Relaxed structures from a DFT study of Ag at the Σ11 (332)[1-10] symmetric tilt grain boundary in bcc Mo

They can include metastable forms and reference structures, such as a clean host or a free molecule. Learned potentials proposed many of the starting structures, and made any amorphous part.

A periodic cell (AgMo151), relaxed in r2SCAN with the first 24 atoms held:
152
Lattice="8.9117 5.225 0 -8.9117 5.225 0 0 0 25.9668" pbc="T T T"
Mo 0 1.098 0.653
Mo -4.456 6.323 0.653
Mo 0 6.323 0.653
Mo 4.456 6.323 0.653
Mo -6.684 4.911 0.96
Mo -2.228 4.911 0.96
Mo 2.228 4.911 0.96
Mo 6.684 4.911 0.96
Mo -4.456 3.46 1.868
Mo 0 3.46 1.868
Mo 4.456 3.46 1.868
Mo 0 8.685 1.868
Mo 0 0.848 24.099
Mo -4.456 6.073 24.099
Mo 0 6.073 24.099
Mo 4.456 6.073 24.099
Mo -2.228 2.299 25.007
Mo 2.228 2.299 25.007
Mo -2.228 7.524 25.007
Mo 2.228 7.524 25.007
Mo -4.456 3.711 25.314
Mo 0 3.711 25.314
Mo 4.456 3.711 25.314
Mo 0 8.936 25.314
Mo -2.229 2.031 2.455
Mo 2.227 2.034 2.456
Mo -2.228 7.257 2.456
Mo 2.228 7.256 2.456
Mo -0.002 0.587 3.147
Mo -4.456 5.811 3.149
Mo 0.003 5.811 3.148
Mo 4.457 5.811 3.148
Mo -6.686 4.404 3.783
Mo -2.225 4.405 3.784
Mo 2.225 4.405 3.787
Mo 6.688 4.406 3.788
Mo -4.455 2.973 4.494
Mo 0.002 2.971 4.493
Mo 4.457 2.976 4.482
Mo 0 8.197 4.493
Mo 2.224 1.549 5.132
Mo -2.226 1.553 5.141
Mo -2.219 6.774 5.132
Mo 2.233 6.778 5.142
Mo 0.01 0.123 5.831
Mo -4.453 5.338 5.811
Mo -0.005 5.349 5.831
Mo 4.458 5.348 5.818
Mo -6.688 3.921 6.484
Mo -2.216 3.922 6.484
Mo 2.228 3.924 6.488
Mo 6.692 3.924 6.489
Mo -4.452 7.734 7.075
Mo 0.004 2.49 7.165
Mo 0.007 7.716 7.164
Mo 4.462 7.695 7.163
Mo 2.233 6.3 7.841
Mo 6.688 6.301 7.842
Mo -6.653 6.306 7.867
Mo -2.25 6.306 7.866
Mo -4.449 4.807 8.446
Mo 4.462 4.825 8.51
Mo 0 4.87 8.494
Mo 0.012 10.095 8.493
Mo -2.215 3.435 9.196
Mo 2.184 3.475 9.194
Mo -2.169 8.7 9.195
Mo 2.23 8.66 9.196
Ag -4.449 7.229 9.743
Mo 0.001 2.031 9.844
Mo 0.012 7.256 9.843
Mo 4.461 7.253 9.838
Mo 2.236 5.816 10.529
Mo 6.693 5.814 10.529
Mo -6.72 5.804 10.558
Mo -2.177 5.803 10.559
Mo -4.447 4.413 11.076
Mo 0.01 4.392 11.137
Mo 0.008 9.615 11.137
Mo 4.463 4.413 11.156
Mo -2.226 2.947 12.008
Mo 2.228 2.921 12.014
Mo -2.217 8.147 12.012
Mo 2.236 8.169 12.006
Mo 4.464 6.773 12.331
Mo -0.008 1.53 12.352
Mo -4.448 6.676 12.392
Mo 0.02 6.755 12.352
Mo -4.46 4.127 13.616
Mo 0.002 4.115 13.647
Mo 4.455 4.129 13.63
Mo -0.005 9.341 13.647
Mo -6.688 5.532 13.944
Mo -2.227 5.53 13.943
Mo 2.232 5.535 13.943
Mo 6.679 5.535 13.945
Mo 0.002 1.752 14.87
Mo -4.459 6.99 14.866
Mo -0.009 6.977 14.87
Mo 4.452 6.986 14.857
Mo -2.232 3.187 15.436
Mo 2.227 3.193 15.442
Mo -2.231 8.417 15.441
Mo 2.226 8.412 15.437
Mo -4.458 4.635 16.131
Mo -0.001 4.634 16.141
Mo 4.454 4.639 16.135
Mo -0.002 9.859 16.142
Mo -6.685 6.043 16.775
Mo -2.234 6.043 16.775
Mo 2.225 6.045 16.773
Mo 6.68 6.045 16.772
Mo -0.001 2.251 17.483
Mo -4.457 7.476 17.483
Mo -0.001 7.475 17.483
Mo 4.455 7.476 17.479
Mo -2.232 3.674 18.127
Mo 2.226 3.674 18.129
Mo -2.232 8.899 18.129
Mo 2.227 8.899 18.127
Mo -4.457 5.103 18.807
Mo -0.002 5.102 18.807
Mo 4.454 5.104 18.806
Mo -0.001 10.328 18.807
Mo 2.226 1.304 19.48
Mo -2.229 6.529 19.48
Mo 2.227 6.529 19.478
Mo 6.682 6.529 19.478
Mo 4.454 2.73 20.15
Mo -4.458 2.731 20.15
Mo -0.002 2.73 20.15
Mo -0.002 7.955 20.15
Mo -6.684 4.159 20.827
Mo -2.229 4.159 20.828
Mo 2.227 4.159 20.827
Mo 6.683 4.159 20.828
Mo -0.003 0.358 21.477
Mo -4.458 5.583 21.476
Mo -0.001 5.583 21.477
Mo 4.453 5.582 21.476
Mo -2.228 1.789 22.183
Mo 2.228 1.789 22.185
Mo -2.228 7.014 22.184
Mo 2.228 7.014 22.184
Mo -4.458 3.198 22.819
Mo -0.002 3.198 22.819
Mo 4.455 3.198 22.82
Mo -0.001 8.423 22.819
Mo -6.685 4.644 23.515
Mo -2.229 4.644 23.514
Mo 2.228 4.644 23.515
Mo 6.683 4.644 23.515

A slab (AgMo151), relaxed in r2SCAN with the first 24 atoms held:
152
Lattice="8.9117 5.225 0 -8.9117 5.225 0 0 0 37.54" pbc="T T F"
Mo -0.002 0.821 16.909
Mo -4.458 6.046 16.909
Mo -0.002 6.046 16.909
Mo 4.454 6.046 16.909
Mo -2.23 2.281 17.808
Mo 2.226 2.281 17.808
Mo -2.23 7.506 17.808
Mo 2.226 7.506 17.808
Mo -4.458 3.699 18.123
Mo -0.002 3.699 18.123
Mo 4.454 3.699 18.123
Mo -0.002 8.924 18.123
Mo -0.002 1.111 19.419
Mo -4.458 6.336 19.419
Mo -0.002 6.336 19.419
Mo 4.454 6.336 19.419
Mo -6.686 4.928 19.713
Mo -2.23 4.928 19.713
Mo 2.226 4.928 19.713
Mo 6.682 4.928 19.713
Mo -4.458 3.476 20.641
Mo -0.002 3.476 20.641
Mo 4.454 3.476 20.641
Mo -0.002 8.701 20.641
Mo -4.458 4.199 6.486
Mo -0.002 4.199 6.486
Mo 4.453 4.199 6.486
Mo -0.002 9.424 6.486
Mo -6.687 5.54 7.045
Mo -2.231 5.54 7.045
Mo 2.225 5.54 7.045
Mo 6.681 5.54 7.045
Mo -0.002 1.807 7.619
Mo -4.458 7.032 7.619
Mo -0.002 7.032 7.619
Mo 4.454 7.032 7.619
Mo -2.228 3.154 8.179
Mo 2.228 3.154 8.179
Mo -2.228 8.379 8.179
Mo 2.228 8.379 8.179
Mo -4.457 4.621 8.909
Mo -0.001 4.621 8.909
Mo 4.455 4.621 8.909
Mo -0.001 9.846 8.909
Mo -6.685 6.01 9.569
Mo -2.229 6.01 9.569
Mo 2.226 6.01 9.569
Mo 6.682 6.01 9.569
Mo 0 2.244 10.251
Mo -4.456 7.468 10.251
Mo 0 7.469 10.251
Mo 4.456 7.468 10.251
Mo -2.231 3.654 10.926
Mo 2.225 3.654 10.926
Mo -2.231 8.879 10.926
Mo 2.225 8.879 10.926
Mo -4.457 5.084 11.629
Mo -0.001 5.084 11.63
Mo 4.455 5.084 11.629
Mo -0.001 10.309 11.63
Mo -6.686 6.516 12.286
Mo -2.231 6.516 12.286
Mo 2.226 6.516 12.286
Mo 6.681 6.516 12.286
Mo -4.459 2.72 12.956
Mo -0.003 2.719 12.955
Mo 4.453 2.719 12.955
Mo -0.003 7.944 12.955
Mo -6.686 4.139 13.64
Mo -2.23 4.139 13.64
Mo 2.226 4.138 13.64
Mo 6.682 4.138 13.64
Mo -0.003 0.335 14.275
Mo -4.459 5.56 14.275
Mo -0.003 5.56 14.275
Mo 4.453 5.56 14.276
Mo -2.23 1.765 14.979
Mo 2.226 1.766 14.979
Mo -2.23 6.991 14.979
Mo 2.226 6.99 14.979
Mo -4.459 3.174 15.619
Mo -0.003 3.174 15.62
Mo 4.453 3.174 15.62
Mo -0.003 8.399 15.62
Mo -6.687 4.621 16.31
Mo -2.231 4.621 16.31
Mo 2.225 4.621 16.31
Mo 6.681 4.621 16.31
Mo -2.231 2.044 21.227
Mo 2.225 2.044 21.224
Mo -2.231 7.269 21.222
Mo 2.225 7.27 21.227
Mo 0 0.6 21.923
Mo -4.46 5.821 21.922
Mo -0.007 5.825 21.923
Mo 4.452 5.824 21.919
Mo -6.687 4.416 22.56
Mo -2.231 4.417 22.561
Mo 2.224 4.415 22.561
Mo 6.683 4.415 22.561
Mo -4.458 2.983 23.267
Mo -0.004 2.985 23.261
Mo 4.453 2.987 23.255
Mo -0.005 8.211 23.261
Mo -2.233 1.562 23.896
Mo 2.235 1.568 23.907
Mo -2.24 6.792 23.907
Mo 2.227 6.788 23.897
Mo 0 0.146 24.583
Mo -4.46 5.37 24.587
Mo -0.005 5.371 24.584
Mo 4.452 5.356 24.584
Mo -6.688 3.939 25.25
Mo -2.229 3.94 25.25
Mo 2.224 3.938 25.252
Mo 6.68 3.938 25.254
Mo -0.003 2.506 25.902
Mo -4.457 7.734 25.942
Mo -0.002 7.732 25.902
Mo 4.455 7.734 25.912
Mo -6.681 6.302 26.619
Mo -2.236 6.304 26.619
Mo 2.231 6.302 26.609
Mo 6.677 6.303 26.606
Mo -4.457 4.887 27.287
Mo -0.004 4.895 27.287
Mo 4.454 4.878 27.291
Mo 0.003 10.119 27.287
Mo -2.223 3.441 27.963
Mo 2.21 3.436 27.98
Mo -2.211 8.663 27.979
Mo 2.219 8.662 27.961
Mo -0.006 2.037 28.611
Mo 0.001 7.261 28.612
Mo 4.456 7.257 28.63
Mo -4.456 7.253 28.652
Mo 6.667 5.814 29.348
Mo -6.632 5.838 29.37
Mo -2.282 5.836 29.369
Mo 2.243 5.814 29.353
Mo -4.459 4.391 29.874
Mo 4.456 4.425 29.914
Mo 0 4.469 29.906
Mo -0.005 9.694 29.905
Mo -2.22 2.978 30.484
Mo 2.122 3.019 30.482
Mo -2.126 8.246 30.483
Mo 2.215 8.202 30.483
Mo -0.022 1.625 31.039
Mo 4.453 6.824 31.049
Mo 0.01 6.851 31.039
Ag -4.457 6.865 31.395

A slab (AgMo152), relaxed in r2SCAN with the first 24 atoms held:
153
Lattice="8.9117 5.225 0 -8.9117 5.225 0 0 0 37.54" pbc="T T F"
Mo -0.002 0.821 16.909
Mo -4.458 6.046 16.909
Mo -0.002 6.046 16.909
Mo 4.454 6.046 16.909
Mo -2.23 2.281 17.808
Mo 2.226 2.281 17.808
Mo -2.23 7.506 17.808
Mo 2.226 7.506 17.808
Mo -4.458 3.699 18.123
Mo -0.002 3.699 18.123
Mo 4.454 3.699 18.123
Mo -0.002 8.924 18.123
Mo -0.002 1.111 19.419
Mo -4.458 6.336 19.419
Mo -0.002 6.336 19.419
Mo 4.454 6.336 19.419
Mo -6.686 4.928 19.713
Mo -2.23 4.928 19.713
Mo 2.226 4.928 19.713
Mo 6.682 4.928 19.713
Mo -4.458 3.476 20.641
Mo -0.002 3.476 20.641
Mo 4.454 3.476 20.641
Mo -0.002 8.701 20.641
Mo -4.458 4.199 6.487
Mo -0.002 4.199 6.487
Mo 4.453 4.199 6.487
Mo -0.002 9.424 6.487
Mo -6.687 5.541 7.046
Mo -2.231 5.54 7.046
Mo 2.225 5.54 7.046
Mo 6.681 5.54 7.046
Mo -0.002 1.807 7.62
Mo -4.458 7.032 7.62
Mo -0.002 7.032 7.62
Mo 4.454 7.032 7.62
Mo -2.228 3.155 8.18
Mo 2.228 3.155 8.18
Mo -2.228 8.38 8.18
Mo 2.228 8.38 8.18
Mo -4.457 4.622 8.91
Mo -0.001 4.622 8.91
Mo 4.455 4.622 8.91
Mo -0.001 9.847 8.91
Mo -6.685 6.01 9.569
Mo -2.229 6.01 9.569
Mo 2.227 6.01 9.569
Mo 6.682 6.01 9.569
Mo 0 2.244 10.252
Mo -4.456 7.469 10.252
Mo 0 7.469 10.252
Mo 4.455 7.469 10.252
Mo -2.231 3.654 10.927
Mo 2.225 3.654 10.927
Mo -2.231 8.879 10.927
Mo 2.225 8.879 10.927
Mo -4.457 5.084 11.63
Mo -0.001 5.084 11.63
Mo 4.455 5.084 11.63
Mo -0.001 10.309 11.63
Mo -6.686 6.516 12.287
Mo -2.23 6.516 12.287
Mo 2.225 6.516 12.287
Mo 6.681 6.516 12.287
Mo -4.459 2.72 12.956
Mo -0.003 2.72 12.956
Mo 4.453 2.72 12.956
Mo -0.003 7.945 12.956
Mo -6.686 4.139 13.64
Mo -2.23 4.139 13.64
Mo 2.226 4.139 13.64
Mo 6.682 4.139 13.64
Mo -0.003 0.335 14.276
Mo -4.459 5.56 14.276
Mo -0.003 5.56 14.276
Mo 4.453 5.56 14.276
Mo -2.23 1.765 14.979
Mo 2.226 1.765 14.979
Mo -2.23 6.991 14.979
Mo 2.226 6.991 14.979
Mo -4.459 3.174 15.619
Mo -0.003 3.173 15.62
Mo 4.453 3.173 15.62
Mo -0.003 8.398 15.62
Mo -6.687 4.621 16.311
Mo -2.231 4.621 16.31
Mo 2.225 4.621 16.31
Mo 6.681 4.621 16.31
Mo -2.231 2.046 21.228
Mo 2.225 2.046 21.228
Mo -2.232 7.27 21.228
Mo 2.225 7.27 21.228
Mo -0.003 0.598 21.921
Mo -4.459 5.823 21.921
Mo -0.004 5.822 21.919
Mo 4.453 5.822 21.921
Mo -6.686 4.415 22.56
Mo -2.23 4.414 22.56
Mo 2.225 4.414 22.561
Mo 6.681 4.415 22.56
Mo -4.459 2.984 23.266
Mo -0.003 2.984 23.266
Mo 4.452 2.984 23.265
Mo -0.003 8.209 23.265
Mo -2.23 1.562 23.899
Mo 2.225 1.562 23.899
Mo -2.23 6.788 23.899
Mo 2.226 6.788 23.897
Mo -0.004 0.142 24.584
Mo -4.46 5.366 24.584
Mo -0.003 5.368 24.588
Mo 4.454 5.366 24.584
Mo -6.687 3.938 25.255
Mo -2.233 3.936 25.257
Mo 2.227 3.937 25.255
Mo 6.681 3.938 25.255
Mo -0.001 2.506 25.91
Mo -4.458 7.731 25.913
Mo -0.002 7.736 25.912
Mo 4.454 7.73 25.911
Mo -6.688 6.301 26.614
Mo -2.235 6.302 26.613
Mo 2.228 6.301 26.611
Mo 6.682 6.301 26.615
Mo -4.459 4.889 27.288
Mo 0.001 4.897 27.261
Mo 4.457 4.89 27.291
Mo -0.001 10.115 27.292
Mo -2.234 3.434 27.964
Mo 2.229 3.431 27.972
Mo -2.229 8.658 27.974
Mo 2.227 8.657 27.974
Mo -0.002 2.046 28.633
Mo -4.467 7.269 28.635
Mo -0.001 7.264 28.622
Mo 4.464 7.269 28.633
Mo -2.234 5.807 29.341
Mo 2.232 5.808 29.346
Mo -6.683 5.799 29.365
Mo 6.685 5.8 29.369
Mo -4.455 4.453 29.924
Mo 0.008 4.46 29.908
Mo 4.453 4.455 29.925
Mo 0.001 9.664 29.924
Mo -2.248 2.968 30.53
Mo 2.23 2.968 30.524
Mo -2.226 8.175 30.494
Mo 2.224 8.177 30.494
Mo 0 1.621 31.052
Mo -4.462 6.848 31.062
Mo -0.005 6.798 31.061
Mo 4.46 6.848 31.066
Ag -0.418 4.081 32.551

A slab (AgMo151), relaxed in r2SCAN with the first 24 atoms held:
152
Lattice="8.9117 5.225 0 -8.9117 5.225 0 0 0 37.54" pbc="T T F"
Mo -0.002 0.821 16.909
Mo -4.458 6.046 16.909
Mo -0.002 6.046 16.909
Mo 4.454 6.046 16.909
Mo -2.23 2.281 17.808
Mo 2.226 2.281 17.808
Mo -2.23 7.506 17.808
Mo 2.226 7.506 17.808
Mo -4.458 3.699 18.123
Mo -0.002 3.699 18.123
Mo 4.454 3.699 18.123
Mo -0.002 8.924 18.123
Mo -0.002 1.111 19.419
Mo -4.458 6.336 19.419
Mo -0.002 6.336 19.419
Mo 4.454 6.336 19.419
Mo -6.686 4.928 19.713
Mo -2.23 4.928 19.713
Mo 2.226 4.928 19.713
Mo 6.682 4.928 19.713
Mo -4.458 3.476 20.641
Mo -0.002 3.476 20.641
Mo 4.454 3.476 20.641
Mo -0.002 8.701 20.641
Ag -4.877 6.662 4.99
Mo -4.453 4.201 6.489
Mo -0.003 4.202 6.479
Mo 4.455 4.152 6.48
Mo 0.008 9.427 6.475
Mo -6.701 5.546 7.011
Mo -2.222 5.547 7.017
Mo 2.233 5.529 7.046
Mo 6.683 5.531 7.046
Mo 0.004 1.807 7.616
Mo -4.444 7.038 7.632
Mo 0.001 7.034 7.616
Mo 4.46 7.018 7.617
Mo -2.224 3.153 8.175
Mo 2.225 3.16 8.199
Mo -2.221 8.387 8.194
Mo 2.233 8.378 8.172
Mo -4.455 4.625 8.908
Mo -0.008 4.622 8.905
Mo 4.458 4.617 8.918
Mo 0.011 9.847 8.907
Mo -6.687 6.012 9.576
Mo -2.224 6.01 9.569
Mo 2.23 6.011 9.566
Mo 6.686 6.011 9.567
Mo 4.458 7.469 10.249
Mo 0 2.243 10.252
Mo -4.452 7.475 10.28
Mo 0.004 7.469 10.25
Mo -2.229 3.654 10.925
Mo 2.224 3.655 10.927
Mo -2.225 8.879 10.929
Mo 2.229 8.88 10.925
Mo -4.454 5.084 11.63
Mo 0 5.084 11.628
Mo 4.457 5.089 11.629
Mo 0.001 10.308 11.63
Mo -6.687 6.514 12.283
Mo -2.226 6.515 12.286
Mo 2.227 6.516 12.286
Mo 6.683 6.516 12.286
Mo -4.458 2.72 12.956
Mo -0.002 2.719 12.956
Mo 4.454 2.72 12.952
Mo 0 7.944 12.956
Mo -6.684 4.138 13.64
Mo -2.229 4.138 13.64
Mo 2.227 4.139 13.64
Mo 6.683 4.139 13.642
Mo -0.001 0.336 14.276
Mo -4.458 5.561 14.275
Mo -0.002 5.56 14.276
Mo 4.454 5.561 14.276
Mo -2.23 1.766 14.98
Mo 2.227 1.765 14.98
Mo -2.23 6.99 14.979
Mo 2.226 6.991 14.98
Mo -4.458 3.174 15.62
Mo -0.002 3.174 15.62
Mo 4.453 3.173 15.622
Mo -0.002 8.399 15.62
Mo -6.686 4.622 16.31
Mo -2.23 4.622 16.31
Mo 2.225 4.622 16.31
Mo 6.682 4.622 16.31
Mo -2.231 2.045 21.227
Mo 2.226 2.045 21.228
Mo -2.231 7.269 21.226
Mo 2.225 7.271 21.228
Mo -0.001 0.6 21.923
Mo -4.46 5.822 21.921
Mo -0.005 5.825 21.923
Mo 4.452 5.826 21.921
Mo -6.687 4.417 22.56
Mo -2.23 4.418 22.56
Mo 2.224 4.416 22.56
Mo 6.684 4.416 22.561
Mo -4.458 2.986 23.267
Mo -0.004 2.986 23.261
Mo 4.454 2.989 23.255
Mo -0.004 8.212 23.261
Mo -2.232 1.565 23.896
Mo 2.236 1.569 23.905
Mo -2.24 6.794 23.905
Mo 2.228 6.791 23.897
Mo 0.001 0.148 24.585
Mo -4.459 5.373 24.585
Mo -0.004 5.373 24.586
Mo 4.453 5.357 24.58
Mo -6.688 3.941 25.249
Mo -2.228 3.942 25.249
Mo 2.226 3.94 25.247
Mo 6.68 3.94 25.249
Mo -0.002 2.507 25.902
Mo -4.456 7.732 25.948
Mo -0.002 7.733 25.901
Mo 4.456 7.736 25.913
Mo -6.673 6.307 26.624
Mo -2.241 6.308 26.624
Mo 2.232 6.308 26.609
Mo 6.677 6.308 26.607
Mo -4.456 4.893 27.285
Mo 0.006 4.893 27.283
Mo 4.455 4.875 27.294
Mo -0.005 10.117 27.284
Mo -2.217 3.443 27.965
Mo 2.218 3.437 27.975
Mo -2.218 8.663 27.976
Mo 2.216 8.666 27.963
Mo 0 2.038 28.616
Mo -0.001 7.262 28.617
Mo 4.457 7.287 28.633
Mo -4.455 7.246 28.737
Mo -6.64 5.84 29.325
Mo -2.272 5.838 29.326
Mo 2.236 5.819 29.348
Mo 6.676 5.82 29.345
Mo -4.458 4.439 29.868
Mo 0.019 4.461 29.906
Mo 4.457 4.45 29.874
Mo -0.021 9.686 29.906
Mo -2.217 2.973 30.478
Mo 2.186 3.002 30.458
Mo -2.19 8.229 30.458
Mo 2.215 8.197 30.477
Mo -0.025 1.612 31.03
Mo 0.017 6.838 31.03
Mo 4.454 6.827 31.04
